Relaxed surfaces of TeS26Be27 (F-43m)

Miller indices refer to the conventional cell with roughly a = 14.7 Å. A slab's termination, or an adsorbate's site, needn't be the most stable one. Unless it was free, the lattice is the bulk crystal's, which may come from another functional.

A (110) slab (54 Be, 52 S and 2 Te atoms), relaxed in r2SCAN with the first 36 atoms held:
108
Lattice="10.3929 0 0 0 14.6978 0 0 0 22.96" pbc="T T F"
Be 5.196 6.008 10.43
S 0 -0.001 10.634
S 3.466 0 10.596
S 6.927 0 10.596
Be 1.738 1.223 10.597
Be 5.196 1.227 10.591
Be 8.655 1.223 10.597
S 0 4.9 10.594
S 3.446 4.872 10.574
S 6.947 4.872 10.574
Be 1.729 6.126 10.589
Be 8.664 6.126 10.589
S 0 9.799 10.595
S 3.444 9.826 10.576
S 6.949 9.826 10.576
Be 1.734 11.023 10.593
Be 5.196 11.03 10.597
Be 8.659 11.023 10.593
S 1.733 2.449 12.326
S 5.196 2.448 12.326
S 8.66 2.449 12.326
Be 0 3.674 12.326
Be 3.467 3.668 12.326
Be 6.926 3.668 12.326
Te 5.196 7.349 12.326
S 1.693 7.35 12.326
S 8.7 7.35 12.326
Be 0 8.572 12.326
Be 3.3 8.69 12.326
Be 7.093 8.69 12.326
S 1.731 12.247 12.326
S 8.662 12.247 12.326
S 5.196 12.25 12.326
Be 0 13.475 12.326
Be 3.461 13.471 12.326
Be 6.932 13.471 12.326
Te 0 14.595 6.605
S 3.455 4.847 7.072
S 6.938 4.847 7.072
S 0 4.861 7.083
S 0 9.779 7.091
S 3.46 9.785 7.08
S 6.933 9.785 7.08
S 3.525 14.651 7.085
S 6.868 14.651 7.085
Be 1.864 0.989 7.458
Be 8.529 0.989 7.458
Be 1.732 5.806 7.535
Be 5.196 5.797 7.481
Be 8.661 5.806 7.535
Be 1.729 10.729 7.546
Be 5.196 10.722 7.54
Be 8.664 10.729 7.546
Be 5.196 0.921 7.569
Be 0 3.677 8.809
Be 3.449 3.673 8.815
Be 6.944 3.673 8.815
S 5.196 7.356 8.787
Be 0 8.591 8.819
Be 3.46 8.586 8.801
Be 6.933 8.586 8.801
Be 0 13.466 8.849
Be 3.47 13.49 8.83
Be 6.923 13.49 8.83
S 1.732 2.449 8.869
S 8.661 2.449 8.869
S 5.196 2.475 8.88
S 1.732 7.363 8.863
S 8.661 7.363 8.863
S 1.732 12.274 8.884
S 5.196 12.262 8.881
S 8.661 12.274 8.884
S 0 0.017 14.04
S 3.463 0.016 14.042
S 6.929 0.016 14.042
Be 1.73 1.231 14.099
Be 5.196 1.231 14.1
Be 8.663 1.231 14.099
S 0 4.899 14.064
S 3.447 4.868 14.105
S 6.946 4.868 14.105
Be 1.729 6.129 14.118
Be 8.664 6.129 14.118
S 0 9.832 14.059
S 3.436 9.856 14.086
S 6.957 9.856 14.086
Be 1.719 11.071 14.134
Be 5.196 11.053 14.106
Be 8.674 11.071 14.134
Be 5.196 6.025 14.32
Be 0 3.337 15.391
Be 3.446 3.306 15.412
Be 6.947 3.306 15.412
Be 0 8.272 15.377
Be 3.469 8.271 15.395
Be 6.924 8.271 15.395
Be 0 13.196 15.401
Be 3.463 13.178 15.39
Be 6.93 13.178 15.39
S 1.731 7.323 15.835
S 8.662 7.323 15.835
S 5.196 12.235 15.843
S 1.716 2.371 15.859
S 5.196 2.38 15.854
S 8.677 2.371 15.859
S 5.196 7.349 15.949
S 1.726 12.254 15.864
S 8.667 12.254 15.864

A (110) slab (54 Be, 52 S and 2 Te atoms), relaxed in r2SCAN:
108
Lattice="10.3929 0 0 0 14.6978 0 0 0 23.2501" pbc="T T F"
S 1.772 2.642 7.156
S 5.196 2.555 7.222
S 8.621 2.642 7.156
S 1.808 12.059 7.163
S 8.585 12.059 7.163
S 5.196 12.198 7.247
S 1.735 7.374 7.276
S 5.196 7.377 7.259
S 8.658 7.374 7.276
Be 0 12.901 7.418
Be 0 3.507 7.675
Be 3.49 3.541 7.676
Be 6.903 3.541 7.676
Be 0 8.304 7.741
Be 3.468 8.31 7.741
Be 6.925 8.31 7.741
Be 3.461 13.149 7.662
Be 6.932 13.149 7.662
Te 0 0.053 8.804
Be 5.196 1.297 8.91
Be 1.891 1.436 8.866
Be 8.502 1.436 8.866
S 3.494 0.062 8.953
S 6.899 0.062 8.953
Be 1.736 6.213 9.021
Be 5.196 6.231 9.015
Be 8.657 6.213 9.021
Be 1.746 11.023 8.989
Be 8.647 11.023 8.989
Be 5.196 11.052 9.005
S 0 5.004 9.068
S 3.474 5.014 9.084
S 6.919 5.014 9.084
S 0 9.834 9.089
S 3.476 9.825 9.108
S 6.917 9.825 9.108
S 1.75 2.529 10.703
S 5.196 2.506 10.712
S 8.643 2.529 10.703
S 1.748 12.273 10.731
S 5.196 12.299 10.74
S 8.645 12.273 10.731
Be 3.465 13.534 10.735
Be 6.928 13.534 10.735
Be 0 3.747 10.77
Be 3.466 3.742 10.789
Be 6.927 3.742 10.789
S 1.732 7.406 10.811
S 5.196 7.399 10.804
S 8.661 7.406 10.811
Be 0 8.627 10.843
Be 0 13.437 10.812
Be 3.465 8.621 10.859
Be 6.928 8.621 10.859
S 0 0.05 12.446
S 3.464 0.057 12.439
S 6.929 0.057 12.439
Be 1.732 1.272 12.391
Be 5.196 1.278 12.407
Be 8.661 1.272 12.391
Be 5.196 6.088 12.438
S 3.448 4.924 12.519
S 6.945 4.924 12.519
S 0 4.95 12.51
Be 1.731 6.185 12.515
Be 8.662 6.185 12.515
S 0 9.854 12.538
S 3.447 9.878 12.547
S 6.946 9.878 12.547
Be 1.73 11.091 12.461
Be 5.196 11.096 12.48
Be 8.663 11.091 12.461
S 1.721 2.476 14.142
S 8.672 2.476 14.142
S 5.196 2.485 14.161
Be 0 3.703 14.245
S 1.723 12.363 14.166
S 5.196 12.352 14.182
S 8.67 12.363 14.166
Be 0 13.58 14.235
Be 3.46 13.562 14.229
Be 6.932 13.562 14.229
Be 3.45 3.674 14.261
Be 6.943 3.674 14.261
S 1.703 7.411 14.297
S 8.69 7.411 14.297
Be 0 8.646 14.34
Te 5.196 7.402 14.446
Be 3.306 8.785 14.384
Be 7.087 8.785 14.384
Be 1.728 0.961 15.509
Be 5.196 0.955 15.509
Be 8.665 0.961 15.509
Be 1.735 5.8 15.588
Be 8.658 5.8 15.588
Be 1.706 10.89 15.574
Be 5.196 10.856 15.575
Be 8.687 10.89 15.574
Be 5.196 5.552 15.832
S 0 0.028 15.991
S 3.462 0.026 15.974
S 6.931 0.026 15.974
S 0 4.849 16.003
S 0 9.904 16.028
S 3.389 4.71 16.087
S 7.004 4.71 16.087
S 3.424 9.991 16.094
S 6.969 9.991 16.094
